Relaxed structures: Fm-3m NbN(100) on Pm-3m KTaO3(110)

9 cells of NbN(100) on 4 of KTaO3(110), with [01-2] along [1-12]; the film is strained by +4.4% and −1.6% in the plane and −0.2% along its normal. The learned potential PET-MAD placed the film on the substrate, for up to three pairs of terminations. DFT then relaxed up to 6 Å on each side of the interface, with the rest of the substrate held and the rest of the film rigid, and the same atoms of each slab alone.

The interface (28 K, 54 N, 54 Nb, 84 O and 28 Ta atoms), relaxed in r2SCAN+rVV10:
248
Lattice="7.9641 5.6315 0 -7.9641 5.6315 0 0 0 46.08" pbc="T T F"
O -1.989 3.974 6.681
O 1.993 3.974 6.681
O -1.989 9.606 6.681
O 1.993 9.606 6.681
K -3.983 5.551 7.447
K -0.001 5.551 7.447
K 3.981 5.551 7.447
K -0.001 11.183 7.447
O 0 2.581 8.036
O -3.982 8.213 8.036
O 0 8.213 8.036
O 3.982 8.213 8.036
Ta -1.999 2.902 8.116
Ta 1.983 2.902 8.116
Ta -1.999 8.534 8.116
Ta 1.983 8.534 8.116
O -5.972 6.767 9.231
O -1.99 6.767 9.231
O 1.992 6.767 9.231
O 5.974 6.767 9.231
O -1.994 4.091 9.518
O 1.988 4.091 9.518
O -1.994 9.723 9.518
O 1.988 9.723 9.518
O -3.982 5.622 10.842
O 0 5.622 10.842
O 3.982 5.622 10.842
Ta -5.974 5.68 10.804
Ta -1.992 5.68 10.804
Ta 1.99 5.68 10.804
Ta 5.972 5.68 10.804
O 0 11.254 10.842
K -3.983 2.818 10.858
K -0.001 2.818 10.858
K 3.981 2.818 10.858
K -0.001 8.449 10.858
O -1.991 1.408 12.219
O 1.991 1.408 12.219
O -5.973 4.224 12.219
O -1.991 4.224 12.219
O 1.991 4.224 12.219
O 5.973 4.224 12.219
O -1.991 7.039 12.219
O 1.991 7.039 12.219
K 0 0 13.627
O -3.982 2.816 13.627
Ta -1.991 2.816 13.627
O 0 2.816 13.627
Ta 1.991 2.816 13.627
O 3.982 2.816 13.627
K -3.982 5.631 13.627
K 0 5.631 13.627
K 3.982 5.631 13.627
Ta -1.991 8.447 13.627
O 0 8.447 13.627
Ta 1.991 8.447 13.627
O -1.991 1.408 15.035
O 1.991 1.408 15.035
O -5.973 4.224 15.035
O -1.991 4.224 15.035
O 1.991 4.224 15.035
O 5.973 4.224 15.035
O -1.991 7.039 15.035
O 1.991 7.039 15.035
O 0 0 16.443
K -3.982 2.816 16.443
K 0 2.816 16.443
K 3.982 2.816 16.443
Ta -5.973 5.631 16.443
O -3.982 5.631 16.443
Ta -1.991 5.631 16.443
O 0 5.631 16.443
Ta 1.991 5.631 16.443
O 3.982 5.631 16.443
Ta 5.973 5.631 16.443
K 0 8.447 16.443
O -1.991 1.408 17.851
O 1.991 1.408 17.851
O -5.973 4.224 17.851
O -1.991 4.224 17.851
O 1.991 4.224 17.851
O 5.973 4.224 17.851
O -1.991 7.039 17.851
O 1.991 7.039 17.851
K 0 0 19.259
O -3.982 2.816 19.259
Ta -1.991 2.816 19.259
O 0 2.816 19.259
Ta 1.991 2.816 19.259
O 3.982 2.816 19.259
K -3.982 5.631 19.259
K 0 5.631 19.259
K 3.982 5.631 19.259
Ta -1.991 8.447 19.259
O 0 8.447 19.259
Ta 1.991 8.447 19.259
O 1.996 1.42 20.749
O -5.972 4.225 20.684
O -1.998 4.212 20.709
O 1.994 4.211 20.706
O -1.995 9.84 20.698
O -1.992 7.05 20.753
O 1.992 7.049 20.751
O 5.967 7.042 20.759
K 0.018 2.804 22.009
Ta -5.972 5.632 22.048
Ta 5.975 5.612 22.041
K -3.968 8.412 22.04
K -0.004 8.396 22.037
K 3.969 8.436 22.002
O -3.983 5.6 22.138
Ta -1.985 5.643 22.071
O -0.004 5.578 22.106
Ta 1.989 5.648 22.07
O 3.98 5.601 22.139
O -0.005 11.252 22.112
O -1.96 9.63 23.439
O 1.911 9.676 23.391
O 2.034 4.049 23.472
O -1.974 4.095 23.483
O 5.953 6.679 23.73
O -5.948 6.76 23.712
O -1.953 6.826 23.709
O 1.89 6.795 23.688
Ta -1.971 2.717 24.7
O 3.925 8.168 24.71
Ta 2.02 2.776 24.782
Ta 2.033 8.508 24.787
O -0.015 2.554 24.867
Ta -1.948 8.485 24.859
K -3.855 5.488 25.103
K 0.031 5.499 25.104
K 3.927 5.493 25.076
O -3.966 8.202 25.066
O 0.012 8.234 25.149
K 0.048 11.122 25.121
O -5.815 4.161 26.154
O 5.936 4.206 26.174
O 1.812 3.866 26.286
O -2.277 3.466 26.352
N -1.643 7.633 27.926
N 2.005 1.514 28.105
N -3.522 5.332 28.059
N 0.164 10.331 28.096
Nb -5.612 4.665 28.232
N 0.959 5.956 28.204
Nb -1.902 9.82 28.231
Nb -2.887 3.237 28.326
Nb 1.584 3.823 28.316
N 3.811 3.999 28.288
N 5.579 6.503 28.334
N 2.883 8.245 28.25
N -0.628 3.363 28.401
Nb -1.329 5.504 28.418
Nb -3.834 7.5 28.358
Nb 0.472 8.104 28.352
Nb -0.095 1.271 28.456
Nb 3.199 6.091 28.485
Nb -1.527 7.807 30.222
Nb -3.291 5.209 30.299
Nb -5.982 6.992 30.316
Nb 0.354 10.292 30.344
Nb 1.044 5.705 30.425
Nb 5.421 6.37 30.421
N -3.748 7.465 30.406
N 0.68 8.029 30.447
Nb 2.885 8.451 30.446
N -1.842 9.948 30.435
N -0.277 1.215 30.499
N -2.848 3.016 30.476
N 1.698 3.571 30.467
Nb 3.918 4.111 30.519
N -5.425 4.937 30.501
N -1.139 5.641 30.511
N 3.203 6.25 30.54
Nb -0.537 3.478 30.568
N -1.65 7.852 32.479
N 2.068 1.551 32.551
Nb -3.08 2.985 32.636
Nb 1.418 3.62 32.61
Nb 5.867 4.353 32.633
N -3.39 5.254 32.589
N 1.087 5.884 32.649
N 5.606 6.524 32.635
N 2.653 8.505 32.634
N 0.14 10.314 32.583
Nb -0.128 1.328 32.7
N -0.832 3.477 32.706
N 3.646 4.087 32.681
Nb -5.675 5.046 32.726
Nb 3.317 6.398 32.717
Nb -3.741 7.509 32.7
Nb 0.46 8.093 32.726
Nb -1.241 5.735 32.752
N -0.118 1.099 34.815
N -2.772 2.976 34.815
Nb -0.56 3.289 34.815
N 1.652 3.602 34.815
Nb 3.864 3.915 34.815
N -5.427 4.853 34.815
Nb -3.215 5.166 34.815
N -1.003 5.479 34.815
Nb 1.21 5.792 34.815
N 3.422 6.105 34.815
Nb 5.634 6.418 34.815
Nb -5.87 7.043 34.815
N -3.657 7.356 34.815
Nb -1.445 7.669 34.815
N 0.767 7.982 34.815
Nb 2.979 8.295 34.815
N -1.888 9.859 34.815
Nb 0.325 10.172 34.815
N -0.556 3.295 36.971
N 3.869 3.921 36.971
N -3.211 5.172 36.971
N 1.214 5.798 36.971
N 5.638 6.424 36.971
N -5.865 7.049 36.971
N -1.441 7.675 36.971
N 2.984 8.301 36.971
N 0.329 10.178 36.971
Nb -0.114 1.107 37.139
Nb -2.768 2.984 37.139
Nb 1.656 3.609 37.139
Nb -5.423 4.861 37.139
Nb -0.998 5.487 37.139
Nb 3.426 6.112 37.139
Nb -3.653 7.364 37.139
Nb 0.771 7.989 37.139
Nb -1.883 9.867 37.139
Nb -0.559 3.299 39.061
Nb 3.865 3.924 39.061
Nb -3.214 5.176 39.061
Nb 1.211 5.801 39.061
Nb 5.635 6.427 39.061
Nb -5.868 7.053 39.061
Nb -1.444 7.678 39.061
Nb 2.981 8.304 39.061
Nb 0.326 10.181 39.061
N -0.115 1.107 39.326
N -2.769 2.984 39.326
N 1.655 3.609 39.326
N -5.424 4.861 39.326
N -0.999 5.487 39.326
N 3.425 6.112 39.326
N -3.654 7.364 39.326
N 0.77 7.989 39.326
N -1.884 9.867 39.326

The strained slab of Fm-3m NbN(100) alone (54 N and 54 Nb atoms), relaxed in r2SCAN+rVV10:
108
Lattice="7.9641 5.6315 0 -7.9641 5.6315 0 0 0 25.6" pbc="T T F"
N -0.082 2.939 7.125
N 4.202 3.654 7.092
N 6.103 6.088 7.117
N -5.414 6.668 7.074
N -1.113 7.38 7.236
N -2.753 4.844 7.278
N 3.365 8.013 7.328
N 0.692 9.884 7.256
N 1.598 5.538 7.356
Nb 0.39 0.758 7.461
Nb -2.259 2.533 7.498
Nb 2.145 3.147 7.471
Nb -4.875 4.545 7.52
Nb -0.53 5.012 7.527
Nb 3.888 5.846 7.524
Nb -3.273 7.098 7.483
Nb 0.948 7.78 7.535
Nb -1.667 9.627 7.474
Nb -0.216 3.084 9.429
Nb 4.194 3.679 9.428
Nb 5.909 6.16 9.412
Nb -5.576 6.855 9.382
N 0.201 0.798 9.518
Nb -2.991 4.833 9.519
Nb 1.46 5.488 9.518
N -3.282 7.096 9.537
Nb -1.009 7.488 9.483
Nb 3.427 8.185 9.531
Nb 0.576 9.777 9.5
N -2.357 2.705 9.616
N 1.99 3.364 9.584
N -5.225 4.672 9.579
N -0.762 5.254 9.591
N 3.701 5.895 9.598
N 1.252 7.662 9.616
N -1.605 9.627 9.56
N 4.319 3.588 11.65
N 6.124 6.086 11.623
N -5.487 6.772 11.621
N -0.122 2.992 11.674
N -2.731 4.796 11.708
N 1.724 5.428 11.704
N -1.114 7.373 11.69
N 3.343 8.024 11.733
N 0.786 9.822 11.687
Nb 0.336 0.744 11.823
Nb -4.966 4.624 11.776
Nb -0.506 5.217 11.785
Nb 3.944 5.791 11.83
Nb -3.3 6.94 11.796
Nb 1.144 7.543 11.822
Nb -1.415 9.564 11.811
Nb -2.278 2.578 11.854
Nb 2.167 3.279 11.85
N 0.005 0.953 13.899
N -2.65 2.83 13.899
Nb -0.437 3.143 13.899
N 1.775 3.455 13.899
Nb 3.987 3.768 13.899
N -5.304 4.707 13.899
Nb -3.092 5.02 13.899
N -0.88 5.333 13.899
Nb 1.333 5.646 13.899
N 3.545 5.958 13.899
Nb 5.757 6.271 13.899
Nb -5.747 6.897 13.899
N -3.534 7.21 13.899
Nb -1.322 7.523 13.899
N 0.89 7.835 13.899
Nb 3.102 8.148 13.899
N -1.765 9.713 13.899
Nb 0.448 10.025 13.899
N -0.433 3.149 16.054
N 3.992 3.774 16.054
N -3.088 5.026 16.054
N 1.337 5.652 16.054
N 5.761 6.277 16.054
N -5.742 6.903 16.054
N -1.318 7.529 16.054
N 3.107 8.154 16.054
N 0.452 10.032 16.054
Nb 0.009 0.96 16.222
Nb -2.645 2.837 16.222
Nb 1.779 3.463 16.222
Nb -5.3 4.714 16.222
Nb -0.875 5.34 16.222
Nb 3.549 5.966 16.222
Nb -3.53 7.217 16.222
Nb 0.894 7.843 16.222
Nb -1.76 9.72 16.222
Nb -0.436 3.152 18.144
Nb 3.988 3.778 18.144
Nb -3.091 5.029 18.144
Nb 1.334 5.655 18.144
Nb 5.758 6.281 18.144
Nb -5.745 6.906 18.144
Nb -1.321 7.532 18.144
Nb 3.104 8.158 18.144
Nb 0.449 10.035 18.144
N 0.008 0.96 18.409
N -2.646 2.837 18.409
N 1.778 3.463 18.409
N -5.301 4.715 18.409
N -0.876 5.34 18.409
N 3.548 5.966 18.409
N -3.531 7.217 18.409
N 0.893 7.843 18.409
N -1.761 9.72 18.409
